Relaxed point defects in LaAl3O6 (C2/c)

Each is one defect in a periodic cell, named by the atoms that it adds and removes. Nearby atoms may have rearranged, and its site needn't be the most stable one. Unless it was free, the lattice is the bulk crystal's, which may come from another functional.

Sn in place of one Al atom (Al23La8O48Sn, charge +1), loosely relaxed in r2SCAN:
80
Lattice="-10.7848 0 0.0197 -3.0137 8.8877 5.4524 3.0137 8.8877 -5.4524" pbc="T T T"
O -4.406 8.281 -5.064
O -7.13 8.2 -4.461
Al -0.714 8.341 -4.518
La 2.031 10.398 -4.207
Al -8.489 7.17 -4.077
O 0.87 8.135 -3.758
Al -5.553 8.372 -3.663
O -1.774 8.21 -3.05
O -4.952 6.934 -2.864
O 0.389 11.392 -2.854
O -7.47 12.619 -2.889
O -8.203 6.419 -2.574
O -2.798 10.768 -2.631
O -0.532 5.081 -2.365
O -5.868 9.493 -2.324
Al -7.547 5.024 -1.794
Al -2.159 9.397 -1.778
O -8.63 9.616 -1.768
O -3.238 5.163 -1.737
O -3.234 14.071 -1.717
Al -7.662 13.882 -1.635
La -4.647 2.82 -1.356
Al -4.629 6.161 -1.368
La 0.72 7.304 -1.409
Al -10.002 10.618 -1.351
Al -4.675 15.009 -1.396
La -4.511 11.622 -1.239
Al -1.67 4.963 -0.956
Al -7.053 9.432 -0.965
O -0.594 9.593 -0.988
Al -1.665 13.845 -0.952
O -6.044 14.007 -0.972
O -6.023 5.187 -0.941
O -8.754 5.195 -0.431
O -3.259 0.66 -0.304
O -3.266 9.545 -0.335
O -8.771 14.042 -0.257
O -6.48 1.971 -0.125
O -0.962 6.287 -0.058
O -6.424 10.834 -0.125
O -1.009 15.209 -0.099
O -4.413 15.914 0.041
O -9.877 2.448 0.137
O -4.279 6.992 0.089
O -9.742 11.458 0.119
O -2.065 3.793 0.34
O -2.085 12.672 0.331
O -7.425 8.298 0.367
Al -3.682 8.378 0.947
O -4.764 3.75 0.989
O -10.138 8.198 1.001
O -4.758 12.619 1.031
Al -9.124 12.834 0.995
Sn -9.264 4.051 1.055
La -0.748 10.529 1.346
Al -6.132 2.733 1.374
La -6.023 6.138 1.421
Al -11.506 7.189 1.406
Al -6.167 11.634 1.369
La -6.145 14.983 1.367
O -2.126 8.168 1.744
Al -3.187 3.926 1.767
Al -8.554 8.344 1.772
O -7.549 12.628 1.758
Al -3.176 12.81 1.787
O -7.504 3.732 1.863
O -4.861 8.246 2.33
O -10.237 12.72 2.401
O -7.998 6.856 2.525
O -2.541 11.41 2.605
O -5.888 10.788 2.839
O -11.206 6.367 2.886
O -3.567 5.092 3.061
O -8.893 9.457 3.134
Al -5.242 9.393 3.643
O -11.628 9.601 3.722
La -13.047 7.249 4.117
Al -2.269 10.538 4.05
O -3.647 9.521 4.379
Al -10.059 9.408 4.517

Sn in place of one Al atom (Al23La8O48Sn, charge -1), loosely relaxed in r2SCAN:
80
Lattice="-10.7848 0 0.0197 -3.0137 8.8877 5.4524 3.0137 8.8877 -5.4524" pbc="T T T"
O -7.165 8.183 -4.484
Al -0.734 8.365 -4.477
Al 2.197 7.195 -4.204
La -8.373 10.495 -3.935
O 0.837 8.15 -3.681
Al -5.612 8.376 -3.671
O -1.909 8.341 -3.129
O 0.419 11.293 -2.961
O -8.169 6.281 -2.817
O -4.9 7.077 -2.772
O -3 10.826 -2.57
O -6.1 9.536 -2.397
O -7.424 12.229 -2.409
O -0.372 4.987 -2.295
O -0.477 13.85 -2.307
Al -7.386 5.007 -1.938
O -3.111 5.247 -1.866
Al -2.288 9.43 -1.771
O -3.249 14.019 -1.779
O -8.725 9.52 -1.64
Al -7.711 13.779 -1.617
La -4.886 11.736 -1.46
Al -4.489 6.176 -1.365
Al 0.686 10.593 -1.412
Al -4.59 15.046 -1.35
La -4.64 2.777 -1.337
La -9.857 7.206 -1.31
O -5.807 5.063 -1.154
Al -1.607 5.013 -0.986
O -0.721 9.664 -0.973
Al -1.682 13.854 -0.983
O -6.051 14.108 -1.048
Al -7.124 9.417 -0.896
O -8.278 5.387 -0.475
O -3.395 9.428 -0.364
O -1.159 15.372 -0.27
O -1.061 6.496 -0.245
O -6.458 1.922 -0.087
O -8.69 14.07 -0.139
O -6.375 10.679 0.025
O -9.812 2.664 0.084
O -9.745 11.445 0.057
O -4.343 6.886 0.189
O -4.345 15.81 0.17
O -2.068 3.941 0.362
O -7.505 8.226 0.368
O -1.972 12.779 0.399
O -7.506 17.159 0.353
O -4.789 3.716 1.02
Sn -9.47 4.474 0.989
Al -3.722 8.328 0.973
Al -9.069 12.75 0.981
O -4.735 12.667 0.965
O -10.165 8.142 1.07
La -6.29 6.032 1.22
Al -0.754 7.089 1.345
La -6.259 15.007 1.272
Al -6.217 2.763 1.39
La -0.747 10.503 1.352
Al -6.056 11.616 1.428
O -7.6 3.799 1.723
O -2.128 8.126 1.734
Al -3.185 3.89 1.766
Al -8.59 8.375 1.819
O -7.497 12.553 1.753
Al -3.147 12.809 1.752
O -4.803 8.288 2.405
O -10.178 12.579 2.376
O -2.609 11.326 2.517
O -7.878 7.041 2.661
O -11.386 6.199 2.854
O -5.774 10.862 2.937
O -9.001 9.545 3.097
Al -5.214 9.406 3.722
O -11.701 9.644 3.753
La -2.305 7.297 4.031
Al -2.319 10.651 4.074
Al -10.128 9.445 4.52
O -3.66 9.623 4.526
O -6.405 9.46 5.072

Sn in place of one Al atom (Al23La8O48Sn, atomic moments summing to 0.8 μB), loosely relaxed in r2SCAN:
80
Lattice="-10.7848 0 0.0197 -3.0137 8.8877 5.4524 3.0137 8.8877 -5.4524" pbc="T T T"
O -7.126 8.22 -4.484
Al -0.709 8.363 -4.497
Al 2.271 7.204 -4.159
La 2.208 10.458 -4.085
O 0.872 8.159 -3.726
Al -5.56 8.365 -3.671
O -1.827 8.28 -3.083
O 0.387 11.336 -2.883
O -4.911 6.978 -2.836
O -8.128 6.392 -2.701
O -2.875 10.809 -2.61
O -7.425 12.357 -2.632
O -0.525 5.048 -2.38
O -5.946 9.488 -2.339
Al -7.487 5.012 -1.869
O -3.216 5.161 -1.754
Al -2.203 9.43 -1.771
O -8.662 9.554 -1.702
O -3.228 14.04 -1.733
Al -7.68 13.802 -1.618
Al -4.588 6.165 -1.359
La -9.955 7.232 -1.363
Al 0.749 10.588 -1.375
La -4.705 11.634 -1.376
Al -4.627 15.015 -1.353
La -4.619 2.814 -1.344
Al -1.652 4.964 -0.969
O -5.965 5.157 -0.997
O -0.64 9.607 -0.962
Al -1.653 13.857 -0.959
O -6.044 14.05 -0.988
Al -7.077 9.385 -0.929
O -8.658 5.213 -0.56
O -3.316 0.625 -0.347
O -3.322 9.531 -0.345
O -8.74 14.057 -0.206
O -1.061 15.315 -0.197
O -6.428 1.94 -0.106
O -1.01 6.363 -0.15
O -6.419 10.735 -0.047
O -9.844 2.587 0.14
O -4.295 6.974 0.123
O -9.719 11.443 0.097
O -4.352 15.852 0.123
O -2.037 3.831 0.367
O -7.45 8.22 0.367
O -1.984 12.741 0.384
O -7.441 17.154 0.365
O -4.759 3.753 1.001
O -10.136 8.144 1.029
Al -3.683 8.378 0.956
O -4.726 12.601 0.958
Al -9.081 12.795 0.989
Sn -9.391 4.293 1.093
Al -6.163 2.77 1.373
La -6.087 6.116 1.38
Al -11.517 7.132 1.38
La -11.512 10.524 1.386
Al -6.104 11.611 1.391
La -6.154 14.974 1.362
O -2.11 8.156 1.738
O -7.502 12.596 1.75
O -7.544 3.78 1.775
Al -3.175 3.905 1.777
Al -8.563 8.349 1.795
Al -3.156 12.804 1.753
O -4.826 8.263 2.362
O -10.186 12.651 2.387
O -7.912 6.962 2.623
O -2.551 11.389 2.578
O -11.285 6.239 2.844
O -5.812 10.826 2.886
O -3.524 5.046 3.093
O -8.944 9.507 3.101
Al -5.209 9.401 3.684
O -11.647 9.641 3.756
La -13.023 7.279 4.088
Al -2.271 10.621 4.086
O -3.634 9.585 4.45
Al -10.068 9.428 4.521

Sn in place of one Al atom (Al23La8O48Sn, charge +1), loosely relaxed in HSE06:
80
Lattice="-10.7848 0 0.0197 -3.0137 8.8877 5.4524 3.0137 8.8877 -5.4524" pbc="T T T"
O -4.422 8.286 -5.066
O -7.135 8.197 -4.461
Al -0.711 8.338 -4.517
La 2.018 10.394 -4.209
Al -8.491 7.166 -4.076
O 0.87 8.131 -3.754
Al -5.56 8.372 -3.66
O -1.779 8.219 -3.058
O -4.946 6.938 -2.869
O 0.4 11.394 -2.857
O -7.454 12.648 -2.906
O -8.208 6.418 -2.572
O -2.8 10.77 -2.622
O -0.533 5.074 -2.359
O -5.876 9.492 -2.325
Al -7.538 5.024 -1.804
Al -2.156 9.397 -1.779
O -8.629 9.619 -1.773
O -3.236 5.175 -1.742
O -3.233 14.08 -1.721
Al -7.653 13.895 -1.641
La -4.639 2.821 -1.357
Al -4.629 6.167 -1.371
La 0.725 7.303 -1.399
Al -10.003 10.617 -1.354
Al -4.672 15.015 -1.393
La -4.502 11.621 -1.227
Al -1.672 4.969 -0.952
Al -7.056 9.436 -0.962
O -0.593 9.591 -0.989
O -6.041 14.018 -0.963
O -6.019 5.188 -0.944
Al -1.668 13.848 -0.949
O -8.742 5.176 -0.437
O -3.25 0.649 -0.305
O -3.262 9.542 -0.336
O -8.761 14.034 -0.261
O -6.466 1.965 -0.122
O -0.951 6.288 -0.056
O -6.409 10.831 -0.126
O -1.002 15.209 -0.101
O -9.893 2.44 0.134
O -4.293 6.999 0.088
O -9.753 11.454 0.121
O -4.417 15.911 0.05
O -2.078 3.796 0.336
O -2.098 12.682 0.334
O -7.435 8.307 0.368
Al -3.681 8.377 0.945
O -4.762 3.744 0.987
Sn -9.251 4.031 1.041
O -10.142 8.197 1.007
O -4.761 12.616 1.033
Al -9.12 12.826 0.989
La -0.749 10.527 1.336
Al -6.124 2.725 1.378
La -6.018 6.145 1.419
Al -11.509 7.188 1.411
Al -6.168 11.629 1.372
La -6.148 14.986 1.369
O -2.13 8.165 1.75
Al -3.189 3.925 1.769
Al -8.557 8.347 1.777
O -7.551 12.619 1.765
Al -3.182 12.807 1.793
O -7.501 3.717 1.864
O -4.863 8.248 2.325
O -10.236 12.724 2.391
O -7.982 6.866 2.529
O -2.538 11.404 2.597
O -5.896 10.786 2.844
O -11.217 6.386 2.904
O -3.575 5.088 3.064
O -8.898 9.453 3.141
Al -5.242 9.392 3.638
O -11.628 9.609 3.72
Al -2.276 10.535 4.044
La -13.045 7.246 4.117
O -3.649 9.516 4.378
Al -10.063 9.411 4.52

Sn in place of one Al atom (Al23La8O48Sn, atomic moments summing to 0.8 μB), loosely relaxed in HSE06:
80
Lattice="-10.7848 0 0.0197 -3.0137 8.8877 5.4524 3.0137 8.8877 -5.4524" pbc="T T T"
O -7.124 8.216 -4.485
Al -0.708 8.357 -4.496
Al 2.271 7.205 -4.159
La 2.209 10.458 -4.08
O 0.871 8.156 -3.722
Al -5.56 8.36 -3.667
O -1.825 8.289 -3.084
O 0.403 11.335 -2.884
O -4.9 6.977 -2.836
O -8.143 6.394 -2.696
O -7.409 12.369 -2.651
O -2.889 10.81 -2.605
O -0.527 5.041 -2.381
O -5.95 9.484 -2.34
Al -7.493 5.019 -1.866
O -3.214 5.167 -1.755
Al -2.203 9.434 -1.771
O -8.662 9.556 -1.706
O -3.223 14.047 -1.734
Al -7.675 13.805 -1.629
Al -4.589 6.165 -1.356
La -9.955 7.235 -1.361
Al 0.749 10.588 -1.374
La -4.708 11.639 -1.374
Al -4.625 15.015 -1.352
La -4.624 2.815 -1.347
Al -1.65 4.97 -0.968
O -5.971 5.163 -0.993
O -0.645 9.617 -0.957
Al -1.652 13.863 -0.956
O -6.046 14.06 -0.985
Al -7.079 9.393 -0.929
O -8.668 5.208 -0.559
O -3.315 0.614 -0.347
O -3.324 9.522 -0.348
O -0.995 6.366 -0.156
O -8.735 14.043 -0.214
O -1.046 15.317 -0.199
O -6.419 1.942 -0.108
O -6.407 10.737 -0.051
O -9.859 2.581 0.148
O -4.307 6.971 0.129
O -9.731 11.437 0.103
O -4.361 15.85 0.127
O -2.038 3.841 0.368
O -7.452 8.228 0.366
O -1.99 12.749 0.385
O -7.445 17.164 0.367
O -4.755 3.743 0.997
O -10.131 8.139 1.025
Al -3.681 8.372 0.955
O -4.726 12.594 0.955
Al -9.082 12.789 0.985
Sn -9.379 4.271 1.082
Al -6.16 2.766 1.374
La -6.081 6.115 1.386
Al -11.515 7.134 1.376
La -11.508 10.523 1.387
Al -6.106 11.611 1.391
La -6.156 14.979 1.36
O -2.11 8.15 1.743
O -7.545 3.774 1.775
Al -3.174 3.899 1.778
Al -8.561 8.342 1.797
O -7.505 12.594 1.75
Al -3.159 12.797 1.755
O -4.824 8.273 2.361
O -10.183 12.664 2.387
O -7.895 6.96 2.621
O -2.538 11.386 2.577
O -11.292 6.242 2.842
O -5.829 10.827 2.889
O -3.53 5.038 3.092
O -8.95 9.498 3.1
Al -5.21 9.408 3.683
O -11.648 9.645 3.755
La -13.02 7.277 4.087
Al -2.274 10.62 4.089
Al -10.071 9.433 4.522
O -3.638 9.589 4.455

Sn in place of one Al atom (Al23La8O48Sn, charge -1), loosely relaxed in HSE06:
80
Lattice="-10.7848 0 0.0197 -3.0137 8.8877 5.4524 3.0137 8.8877 -5.4524" pbc="T T T"
O -7.158 8.187 -4.492
Al -0.734 8.365 -4.48
Al 2.204 7.202 -4.207
La -8.36 10.494 -3.924
O 0.836 8.145 -3.683
Al -5.611 8.376 -3.669
O -1.903 8.351 -3.13
O 0.434 11.297 -2.959
O -8.164 6.302 -2.809
O -4.895 7.076 -2.778
O -3.023 10.824 -2.566
O -6.104 9.53 -2.393
O -7.421 12.217 -2.393
O -0.385 4.983 -2.299
O -0.484 13.85 -2.309
Al -7.392 5.015 -1.945
O -3.117 5.257 -1.869
Al -2.285 9.438 -1.773
O -3.249 14.026 -1.779
O -8.728 9.518 -1.635
Al -7.709 13.773 -1.623
La -4.902 11.739 -1.467
Al -4.497 6.181 -1.365
Al 0.689 10.597 -1.408
La -4.641 2.78 -1.331
La -9.857 7.21 -1.325
Al -4.592 15.048 -1.349
O -5.817 5.072 -1.15
O -6.051 14.109 -1.051
Al -1.615 5.019 -0.988
O -0.723 9.678 -0.966
Al -1.683 13.86 -0.98
Al -7.128 9.414 -0.891
O -8.301 5.374 -0.49
O -3.384 9.417 -0.363
O -1.14 15.373 -0.272
O -1.05 6.494 -0.247
O -6.448 1.923 -0.091
O -8.682 14.062 -0.14
O -6.368 10.67 0.026
O -9.817 2.665 0.088
O -9.751 11.439 0.068
O -4.356 6.888 0.19
O -4.362 15.812 0.174
O -2.08 3.953 0.36
O -7.507 8.223 0.371
O -1.975 12.786 0.399
O -7.505 17.164 0.358
O -4.791 3.711 1.019
Sn -9.458 4.469 0.983
Al -3.714 8.323 0.972
Al -9.067 12.746 0.978
O -4.736 12.653 0.961
O -10.164 8.133 1.066
La -6.284 6.028 1.227
Al -0.749 7.079 1.345
La -6.263 15.003 1.268
Al -6.218 2.759 1.391
La -11.53 10.505 1.373
Al -6.058 11.608 1.429
O -7.598 3.802 1.72
O -2.123 8.115 1.737
Al -3.149 12.806 1.75
Al -3.187 3.888 1.769
Al -8.594 8.369 1.821
O -7.498 12.544 1.756
O -4.789 8.296 2.406
O -10.179 12.592 2.369
O -2.592 11.331 2.517
O -7.866 7.042 2.659
O -11.395 6.194 2.857
O -5.786 10.858 2.94
O -9.009 9.537 3.097
Al -5.208 9.409 3.723
O -11.698 9.644 3.75
La -2.304 7.297 4.032
Al -2.313 10.654 4.074
Al -10.128 9.448 4.524
O -3.656 9.632 4.525
O -6.403 9.455 5.068
